Relaxed crystal structures

Y2Rh2Ge (C2/c), relaxed in r2SCAN:
{"group": "C2/c", "cell": {"a": 9.921, "b": 5.387, "c": 7.635, "beta": 103.57}, "sites": [["Y", "8f", 0.148, 0.146, 0.1494], ["Rh", "8f", 0.1304, 0.3673, 0.5022], ["Ge", "4e", 0, 0.6461, 0.25]]}

La2Ir2Sn (C2/c), relaxed in r2SCAN:
{"group": "C2/c", "cell": {"a": 10.224, "b": 5.785, "c": 8.263, "beta": 103.72}, "sites": [["La", "8f", 0.1459, 0.1613, 0.1475], ["Ir", "8f", 0.1411, 0.3655, 0.494], ["Sn", "4e", 0, 0.6529, 0.25]]}

La2Rh2Ge (C2/c), relaxed in r2SCAN:
{"group": "C2/c", "cell": {"a": 10.118, "b": 5.603, "c": 7.984, "beta": 105.07}, "sites": [["La", "8f", 0.1478, 0.1542, 0.1488], ["Rh", "8f", 0.1292, 0.3705, 0.5047], ["Ge", "4e", 0, 0.6394, 0.25]]}

Y2Ir2Ge (C2/c), relaxed in r2SCAN:
{"group": "C2/c", "cell": {"a": 9.813, "b": 5.451, "c": 7.714, "beta": 102.89}, "sites": [["Y", "8f", 0.1478, 0.1446, 0.1491], ["Ir", "8f", 0.1336, 0.3648, 0.5006], ["Ge", "4e", 0, 0.6348, 0.25]]}

Y2Rh2Sn (C2/c), relaxed in r2SCAN:
{"group": "C2/c", "cell": {"a": 10.09, "b": 5.479, "c": 7.991, "beta": 104.98}, "sites": [["Y", "8f", 0.1478, 0.1589, 0.1489], ["Rh", "8f", 0.137, 0.3608, 0.5018], ["Sn", "4e", 0, 0.663, 0.25]]}

La2Ir2Ge (C2/c), relaxed in r2SCAN:
{"group": "C2/c", "cell": {"a": 9.989, "b": 5.691, "c": 7.994, "beta": 103.59}, "sites": [["La", "8f", 0.1473, 0.1507, 0.1473], ["Ir", "8f", 0.1337, 0.3714, 0.496], ["Ge", "4e", 0, 0.6336, 0.25]]}

La2Rh2Sn (C2/c), relaxed in r2SCAN:
{"group": "C2/c", "cell": {"a": 10.316, "b": 5.696, "c": 8.295, "beta": 105.37}, "sites": [["La", "8f", 0.147, 0.1623, 0.1478], ["Rh", "8f", 0.1361, 0.3656, 0.5029], ["Sn", "4e", 0, 0.6543, 0.25]]}

Y2Ir2Sn (C2/c), relaxed in r2SCAN:
{"group": "C2/c", "cell": {"a": 10.058, "b": 5.519, "c": 8.024, "beta": 104.44}, "sites": [["Y", "8f", 0.1465, 0.1571, 0.1486], ["Ir", "8f", 0.1403, 0.3591, 0.4999], ["Sn", "4e", 0, 0.6585, 0.25]]}

Pr2Rh2Ge (C2/c), relaxed in r2SCAN:
{"group": "C2/c", "cell": {"a": 9.997, "b": 5.636, "c": 7.852, "beta": 104.39}, "sites": [["Pr", "8f", 0.1486, 0.1442, 0.1497], ["Rh", "8f", 0.1304, 0.3699, 0.5031], ["Ge", "4e", 0, 0.6364, 0.25]]}

Tb2Rh2Ge (C2/c), relaxed in r2SCAN:
{"group": "C2/c", "cell": {"a": 9.903, "b": 5.384, "c": 7.653, "beta": 103.94}, "sites": [["Tb", "8f", 0.1478, 0.1472, 0.1496], ["Rh", "8f", 0.131, 0.3685, 0.5022], ["Ge", "4e", 0, 0.6491, 0.25]]}
